Relaxed structures from a DFT study of an adlayer of atomic Rh on Rh(211)

They can include metastable forms and reference structures, such as a clean host or a free molecule. Learned potentials proposed many of the starting structures, and made any amorphous part.

A slab (Rh90), relaxed in rev-vdW-DF2 with the first 36 atoms held:
90
Lattice="10.4379 0 0 -2.0876 10.227 0 0 0 25" pbc="T T F"
Rh 9.394 0.852 6
Rh 7.307 2.557 6
Rh 5.219 4.261 6
Rh 3.131 5.966 6
Rh 1.044 7.67 6
Rh -1.044 9.375 6
Rh 3.479 0 6.778
Rh 1.392 1.704 6.778
Rh -0.696 3.409 6.778
Rh 7.654 5.114 6.778
Rh 5.567 6.818 6.778
Rh 3.479 8.523 6.778
Rh 5.915 0.852 7.556
Rh 3.827 2.557 7.556
Rh 1.74 4.261 7.556
Rh -0.348 5.966 7.556
Rh 8.002 7.67 7.556
Rh 5.915 9.375 7.556
Rh 0 0 8.334
Rh 8.35 1.704 8.334
Rh 6.263 3.409 8.334
Rh 4.175 5.114 8.334
Rh 2.088 6.818 8.334
Rh 0 8.523 8.334
Rh 2.436 0.852 9.112
Rh 0.348 2.557 9.112
Rh 8.698 4.261 9.112
Rh 6.611 5.966 9.112
Rh 4.523 7.67 9.112
Rh 2.436 9.375 9.112
Rh 6.959 0 9.89
Rh 4.871 1.704 9.89
Rh 2.783 3.409 9.89
Rh 0.696 5.114 9.89
Rh -1.392 6.818 9.89
Rh 6.959 8.523 9.89
Rh 9.389 0.846 10.662
Rh 7.302 2.551 10.663
Rh 5.214 4.255 10.662
Rh 3.127 5.96 10.662
Rh 1.039 7.664 10.662
Rh -1.049 9.369 10.662
Rh 1.385 1.697 11.43
Rh 9.736 3.401 11.43
Rh 7.648 5.106 11.43
Rh 5.56 6.81 11.43
Rh 3.473 8.515 11.43
Rh 1.385 10.219 11.43
Rh 5.911 0.847 12.215
Rh 3.823 2.552 12.215
Rh 1.735 4.256 12.215
Rh -0.352 5.961 12.215
Rh 7.998 7.665 12.215
Rh 5.91 9.37 12.215
Rh 8.343 1.696 13.014
Rh 6.255 3.4 13.015
Rh 4.168 5.105 13.014
Rh 2.08 6.809 13.014
Rh -0.007 8.513 13.014
Rh 8.343 10.218 13.014
Rh 2.42 0.834 13.742
Rh 0.333 2.538 13.741
Rh 8.683 4.243 13.741
Rh 6.596 5.947 13.741
Rh 4.508 7.652 13.741
Rh 2.42 9.356 13.741
Rh 6.958 -0.001 14.517
Rh 4.87 1.704 14.518
Rh 2.783 3.409 14.518
Rh 0.695 5.113 14.518
Rh -1.392 6.818 14.518
Rh 6.958 8.522 14.518
Rh 9.392 0.85 15.375
Rh 7.304 2.554 15.376
Rh 5.217 4.259 15.375
Rh 3.13 5.964 15.374
Rh 1.042 7.668 15.375
Rh -1.046 9.373 15.375
Rh 1.382 1.692 16.036
Rh 9.732 3.397 16.036
Rh 7.644 5.101 16.036
Rh 5.556 6.806 16.036
Rh 3.469 8.51 16.036
Rh 1.382 10.215 16.036
Rh 5.873 0.801 16.759
Rh 3.784 2.505 16.759
Rh 1.697 4.209 16.759
Rh -0.39 5.914 16.759
Rh 7.959 7.619 16.759
Rh 5.872 9.322 16.759

A slab (Rh90), relaxed in rev-vdW-DF2 with the first 36 atoms held:
90
Lattice="10.4379 0 0 -2.0876 10.227 0 0 0 25" pbc="T T F"
Rh 9.394 0.852 6
Rh 7.307 2.557 6
Rh 5.219 4.261 6
Rh 3.131 5.966 6
Rh 1.044 7.67 6
Rh -1.044 9.375 6
Rh 3.479 0 6.778
Rh 1.392 1.704 6.778
Rh -0.696 3.409 6.778
Rh 7.654 5.114 6.778
Rh 5.567 6.818 6.778
Rh 3.479 8.523 6.778
Rh 5.915 0.852 7.556
Rh 3.827 2.557 7.556
Rh 1.74 4.261 7.556
Rh -0.348 5.966 7.556
Rh 8.002 7.67 7.556
Rh 5.915 9.375 7.556
Rh 0 0 8.334
Rh 8.35 1.704 8.334
Rh 6.263 3.409 8.334
Rh 4.175 5.114 8.334
Rh 2.088 6.818 8.334
Rh 0 8.523 8.334
Rh 2.436 0.852 9.112
Rh 0.348 2.557 9.112
Rh 8.698 4.261 9.112
Rh 6.611 5.966 9.112
Rh 4.523 7.67 9.112
Rh 2.436 9.375 9.112
Rh 6.959 0 9.89
Rh 4.871 1.704 9.89
Rh 2.783 3.409 9.89
Rh 0.696 5.114 9.89
Rh -1.392 6.818 9.89
Rh 6.959 8.523 9.89
Rh 9.392 0.849 10.668
Rh 7.304 2.554 10.668
Rh 5.217 4.258 10.668
Rh 3.129 5.963 10.668
Rh 1.041 7.667 10.668
Rh -1.046 9.372 10.668
Rh 1.386 1.697 11.434
Rh 9.736 3.401 11.434
Rh 7.648 5.106 11.434
Rh 5.561 6.81 11.434
Rh 3.473 8.515 11.434
Rh 1.386 10.219 11.434
Rh 5.913 0.85 12.198
Rh 3.825 2.554 12.198
Rh 1.737 4.258 12.198
Rh -0.35 5.963 12.198
Rh 8 7.668 12.198
Rh 5.913 9.372 12.198
Rh 8.344 1.696 13.036
Rh 6.256 3.401 13.036
Rh 4.169 5.106 13.036
Rh 2.081 6.81 13.036
Rh -0.006 8.514 13.036
Rh 8.344 10.219 13.036
Rh 2.417 0.83 13.763
Rh 0.33 2.535 13.763
Rh 8.68 4.239 13.764
Rh 6.593 5.944 13.764
Rh 4.505 7.648 13.764
Rh 2.417 9.353 13.764
Rh 4.865 1.697 14.467
Rh 2.777 3.402 14.467
Rh 0.69 5.106 14.467
Rh 9.04 6.811 14.467
Rh 6.953 8.515 14.467
Rh 4.865 10.22 14.467
Rh 9.4 0.859 15.443
Rh 7.312 2.564 15.443
Rh 5.225 4.268 15.444
Rh 3.137 5.973 15.444
Rh 1.05 7.677 15.443
Rh -1.038 9.382 15.443
Rh 3.518 0.047 16.057
Rh 1.431 1.752 16.057
Rh -0.657 3.457 16.057
Rh 7.694 5.161 16.058
Rh 5.606 6.866 16.057
Rh 3.518 8.57 16.057
Rh 7.143 0.226 16.902
Rh 5.055 1.93 16.902
Rh 2.968 3.635 16.902
Rh 0.88 5.339 16.902
Rh -1.207 7.044 16.902
Rh 7.143 8.748 16.902

A slab (Rh91), relaxed in rev-vdW-DF2 with the first 36 atoms held:
91
Lattice="10.4379 0 0 -2.0876 10.227 0 0 0 25" pbc="T T F"
Rh 9.394 0.852 6
Rh 7.307 2.557 6
Rh 5.219 4.261 6
Rh 3.131 5.966 6
Rh 1.044 7.67 6
Rh -1.044 9.375 6
Rh 3.479 0 6.778
Rh 1.392 1.704 6.778
Rh -0.696 3.409 6.778
Rh 7.654 5.114 6.778
Rh 5.567 6.818 6.778
Rh 3.479 8.523 6.778
Rh 5.915 0.852 7.556
Rh 3.827 2.557 7.556
Rh 1.74 4.261 7.556
Rh -0.348 5.966 7.556
Rh 8.002 7.67 7.556
Rh 5.915 9.375 7.556
Rh 0 0 8.334
Rh 8.35 1.704 8.334
Rh 6.263 3.409 8.334
Rh 4.175 5.114 8.334
Rh 2.088 6.818 8.334
Rh 0 8.523 8.334
Rh 2.436 0.852 9.112
Rh 0.348 2.557 9.112
Rh 8.698 4.261 9.112
Rh 6.611 5.966 9.112
Rh 4.523 7.67 9.112
Rh 2.436 9.375 9.112
Rh 6.959 0 9.89
Rh 4.871 1.704 9.89
Rh 2.783 3.409 9.89
Rh 0.696 5.114 9.89
Rh -1.392 6.818 9.89
Rh 6.959 8.523 9.89
Rh 9.38 0.853 10.649
Rh 3.135 5.953 10.649
Rh 7.302 2.551 10.662
Rh 5.214 4.256 10.662
Rh 1.042 7.661 10.664
Rh -1.053 9.372 10.664
Rh 1.381 1.697 11.434
Rh 9.736 3.4 11.431
Rh 7.647 5.105 11.431
Rh 5.56 6.811 11.431
Rh 3.473 8.511 11.434
Rh 1.386 10.221 11.43
Rh 5.908 0.848 12.217
Rh 3.824 2.55 12.218
Rh 1.738 4.256 12.21
Rh -0.355 5.96 12.215
Rh 7.998 7.663 12.215
Rh 5.91 9.373 12.211
Rh 8.34 1.697 13.012
Rh 6.257 3.402 13.012
Rh 4.17 5.102 13.012
Rh 2.076 6.808 13.012
Rh -0.008 8.513 13.006
Rh 8.342 10.214 13.012
Rh 2.417 0.832 13.748
Rh 8.683 4.244 13.746
Rh 6.597 5.948 13.746
Rh 2.419 9.353 13.748
Rh 0.331 2.539 13.752
Rh 4.509 7.65 13.752
Rh 6.953 0.003 14.519
Rh 4.862 1.694 14.526
Rh 2.786 3.404 14.519
Rh 0.695 5.105 14.516
Rh 9.041 6.812 14.508
Rh 6.949 8.52 14.517
Rh 9.384 0.844 15.356
Rh 7.308 2.556 15.378
Rh 5.218 4.263 15.379
Rh 3.125 5.955 15.357
Rh 1.078 7.648 15.357
Rh -1.074 9.404 15.359
Rh 9.731 3.41 16.046
Rh 7.647 5.105 16.041
Rh 5.569 6.806 16.046
Rh 1.375 1.708 16.053
Rh 3.485 8.508 16.053
Rh 1.374 10.206 16.093
Rh 5.873 0.797 16.762
Rh 3.782 2.505 16.762
Rh 1.697 4.213 16.764
Rh -0.364 5.941 16.779
Rh 7.982 7.648 16.78
Rh 5.875 9.323 16.765
Rh -0.073 8.431 17.475

A slab (Rh91), relaxed in rev-vdW-DF2 with the first 36 atoms held:
91
Lattice="10.4379 0 0 -2.0876 10.227 0 0 0 25" pbc="T T F"
Rh 9.394 0.852 6
Rh 7.307 2.557 6
Rh 5.219 4.261 6
Rh 3.131 5.966 6
Rh 1.044 7.67 6
Rh -1.044 9.375 6
Rh 3.479 0 6.778
Rh 1.392 1.704 6.778
Rh -0.696 3.409 6.778
Rh 7.654 5.114 6.778
Rh 5.567 6.818 6.778
Rh 3.479 8.523 6.778
Rh 5.915 0.852 7.556
Rh 3.827 2.557 7.556
Rh 1.74 4.261 7.556
Rh -0.348 5.966 7.556
Rh 8.002 7.67 7.556
Rh 5.915 9.375 7.556
Rh 0 0 8.334
Rh 8.35 1.704 8.334
Rh 6.263 3.409 8.334
Rh 4.175 5.114 8.334
Rh 2.088 6.818 8.334
Rh 0 8.523 8.334
Rh 2.436 0.852 9.112
Rh 0.348 2.557 9.112
Rh 8.698 4.261 9.112
Rh 6.611 5.966 9.112
Rh 4.523 7.67 9.112
Rh 2.436 9.375 9.112
Rh 6.959 0 9.89
Rh 4.871 1.704 9.89
Rh 2.783 3.409 9.89
Rh 0.696 5.114 9.89
Rh -1.392 6.818 9.89
Rh 6.959 8.523 9.89
Rh 9.396 0.838 10.654
Rh 7.296 2.557 10.656
Rh 5.212 4.254 10.674
Rh 3.134 5.954 10.662
Rh 1.04 7.662 10.663
Rh -1.053 9.356 10.684
Rh 1.375 1.683 11.415
Rh 9.739 3.393 11.393
Rh 7.655 5.1 11.422
Rh 5.558 6.802 11.427
Rh 3.48 8.518 11.412
Rh 1.379 10.209 11.41
Rh 5.908 0.848 12.216
Rh 3.819 2.562 12.2
Rh 1.731 4.264 12.196
Rh -0.344 5.967 12.223
Rh 8.004 7.663 12.223
Rh 5.907 9.371 12.204
Rh 8.332 1.687 12.928
Rh 2.1 6.824 12.987
Rh 6.263 3.394 13.078
Rh 4.181 5.086 13.082
Rh -0.02 8.498 13.065
Rh 8.335 10.195 13.125
Rh 2.408 0.808 13.689
Rh 0.307 2.522 13.687
Rh 8.77 4.25 13.719
Rh 6.633 5.93 13.708
Rh 4.514 7.686 13.741
Rh 2.445 9.378 13.713
Rh 4.773 1.702 14.451
Rh 2.637 3.308 14.477
Rh 0.771 5.215 14.532
Rh 6.888 8.453 14.48
Rh 7.001 0.079 14.582
Rh 8.995 6.759 14.575
Rh 1.175 7.767 15.338
Rh 8.71 1.992 15.439
Rh 3.17 6.154 15.351
Rh 7.171 4.089 15.656
Rh 4.649 4.017 15.81
Rh 8.089 10.112 15.898
Rh 5.711 6.223 16.042
Rh 0.163 10.184 16.005
Rh 0.834 2.154 16.164
Rh 2.615 10.001 16.244
Rh -0.68 4.232 16.28
Rh 4.399 8.349 16.289
Rh 6.221 1.944 16.504
Rh -0.987 8.055 16.635
Rh 3.438 2.03 16.744
Rh 1.976 4.372 16.763
Rh 8.099 5.955 17.023
Rh 7.879 0.202 17.082
Rh 6.885 8.185 17.081

A slab (Rh91), relaxed in rev-vdW-DF2 with the first 36 atoms held:
91
Lattice="10.4379 0 0 -2.0876 10.227 0 0 0 25" pbc="T T F"
Rh 9.394 0.852 6
Rh 7.307 2.557 6
Rh 5.219 4.261 6
Rh 3.131 5.966 6
Rh 1.044 7.67 6
Rh -1.044 9.375 6
Rh 3.479 0 6.778
Rh 1.392 1.704 6.778
Rh -0.696 3.409 6.778
Rh 7.654 5.114 6.778
Rh 5.567 6.818 6.778
Rh 3.479 8.523 6.778
Rh 5.915 0.852 7.556
Rh 3.827 2.557 7.556
Rh 1.74 4.261 7.556
Rh -0.348 5.966 7.556
Rh 8.002 7.67 7.556
Rh 5.915 9.375 7.556
Rh 0 0 8.334
Rh 8.35 1.704 8.334
Rh 6.263 3.409 8.334
Rh 4.175 5.114 8.334
Rh 2.088 6.818 8.334
Rh 0 8.523 8.334
Rh 2.436 0.852 9.112
Rh 0.348 2.557 9.112
Rh 8.698 4.261 9.112
Rh 6.611 5.966 9.112
Rh 4.523 7.67 9.112
Rh 2.436 9.375 9.112
Rh 6.959 0 9.89
Rh 4.871 1.704 9.89
Rh 2.783 3.409 9.89
Rh 0.696 5.114 9.89
Rh -1.392 6.818 9.89
Rh 6.959 8.523 9.89
Rh 9.383 0.853 10.655
Rh 7.299 2.55 10.674
Rh 5.222 4.25 10.663
Rh 3.128 5.958 10.662
Rh 1.035 7.652 10.683
Rh -1.042 9.361 10.654
Rh 1.388 1.689 11.393
Rh 9.743 3.396 11.421
Rh 7.645 5.098 11.427
Rh 5.568 6.813 11.413
Rh 3.467 8.505 11.41
Rh 1.375 10.205 11.416
Rh 5.906 0.859 12.199
Rh 3.818 2.56 12.196
Rh 1.744 4.263 12.222
Rh -0.346 5.96 12.222
Rh 7.994 7.667 12.204
Rh 5.908 9.371 12.216
Rh 8.332 10.211 12.927
Rh 4.187 5.121 12.988
Rh 8.351 1.691 13.077
Rh 6.268 3.382 13.084
Rh 2.068 6.796 13.062
Rh -0.015 8.491 13.127
Rh 2.393 0.819 13.687
Rh 0.419 2.547 13.72
Rh 8.722 4.226 13.706
Rh 6.601 5.982 13.743
Rh 4.532 7.673 13.714
Rh 2.408 9.332 13.689
Rh 6.86 -0.001 14.45
Rh 4.721 1.604 14.476
Rh 2.857 3.511 14.531
Rh 8.975 6.748 14.48
Rh 0.644 5.06 14.576
Rh 7.002 8.603 14.582
Rh 3.255 6.066 15.339
Rh 0.355 0.296 15.44
Rh 5.252 4.456 15.354
Rh 9.258 2.395 15.659
Rh 6.736 2.32 15.799
Rh -0.27 8.415 15.897
Rh 7.795 4.529 16.035
Rh 2.242 8.484 16.005
Rh 2.916 0.455 16.164
Rh 4.695 8.303 16.245
Rh 1.406 2.536 16.284
Rh 6.476 6.65 16.293
Rh 8.305 0.247 16.501
Rh 1.095 6.357 16.638
Rh 5.522 0.333 16.74
Rh 4.063 2.672 16.763
Rh -0.258 4.259 17.027
Rh 8.966 6.487 17.081
Rh 7.872 8.731 17.084

A slab (Rh91), relaxed in rev-vdW-DF2 with the first 36 atoms held:
91
Lattice="10.4379 0 0 -2.0876 10.227 0 0 0 25" pbc="T T F"
Rh 9.394 0.852 6
Rh 7.307 2.557 6
Rh 5.219 4.261 6
Rh 3.131 5.966 6
Rh 1.044 7.67 6
Rh -1.044 9.375 6
Rh 3.479 0 6.778
Rh 1.392 1.704 6.778
Rh -0.696 3.409 6.778
Rh 7.654 5.114 6.778
Rh 5.567 6.818 6.778
Rh 3.479 8.523 6.778
Rh 5.915 0.852 7.556
Rh 3.827 2.557 7.556
Rh 1.74 4.261 7.556
Rh -0.348 5.966 7.556
Rh 8.002 7.67 7.556
Rh 5.915 9.375 7.556
Rh 0 0 8.334
Rh 8.35 1.704 8.334
Rh 6.263 3.409 8.334
Rh 4.175 5.114 8.334
Rh 2.088 6.818 8.334
Rh 0 8.523 8.334
Rh 2.436 0.852 9.112
Rh 0.348 2.557 9.112
Rh 8.698 4.261 9.112
Rh 6.611 5.966 9.112
Rh 4.523 7.67 9.112
Rh 2.436 9.375 9.112
Rh 6.959 0 9.89
Rh 4.871 1.704 9.89
Rh 2.783 3.409 9.89
Rh 0.696 5.114 9.89
Rh -1.392 6.818 9.89
Rh 6.959 8.523 9.89
Rh 9.398 0.839 10.649
Rh 3.118 5.967 10.649
Rh 7.305 2.548 10.664
Rh 5.21 4.258 10.664
Rh 1.039 7.665 10.662
Rh -1.048 9.369 10.662
Rh 1.385 1.698 11.431
Rh 9.736 3.398 11.434
Rh 7.649 5.107 11.431
Rh 5.557 6.81 11.434
Rh 3.474 8.514 11.431
Rh 1.385 10.219 11.432
Rh 5.909 0.846 12.215
Rh 3.823 2.549 12.215
Rh 1.735 4.26 12.211
Rh -0.354 5.962 12.217
Rh 8 7.664 12.217
Rh 5.914 9.37 12.211
Rh 8.339 1.694 13.012
Rh 6.255 3.4 13.005
Rh 4.167 5.1 13.012
Rh 2.078 6.811 13.012
Rh -0.005 8.516 13.012
Rh 8.345 10.216 13.012
Rh 2.422 0.835 13.746
Rh 8.682 4.239 13.749
Rh 6.593 5.945 13.749
Rh 2.421 9.358 13.746
Rh 0.335 2.537 13.752
Rh 4.507 7.653 13.752
Rh 4.866 1.699 14.508
Rh 2.775 3.407 14.517
Rh 0.691 5.117 14.519
Rh 9.038 6.808 14.527
Rh 6.963 8.518 14.519
Rh 4.871 10.218 14.517
Rh 9.388 0.842 15.357
Rh 7.341 2.533 15.358
Rh 5.189 4.29 15.358
Rh 3.122 5.958 15.357
Rh 1.045 7.67 15.38
Rh -1.044 9.377 15.38
Rh 1.395 1.693 16.045
Rh 3.468 8.523 16.046
Rh 1.385 10.218 16.041
Rh -0.689 3.394 16.053
Rh 7.638 5.093 16.095
Rh 5.551 6.821 16.053
Rh 5.899 0.828 16.781
Rh 3.806 2.536 16.78
Rh 1.701 4.208 16.765
Rh -0.389 5.91 16.763
Rh 7.957 7.618 16.762
Rh 5.872 9.326 16.765
Rh 6.188 3.317 17.477
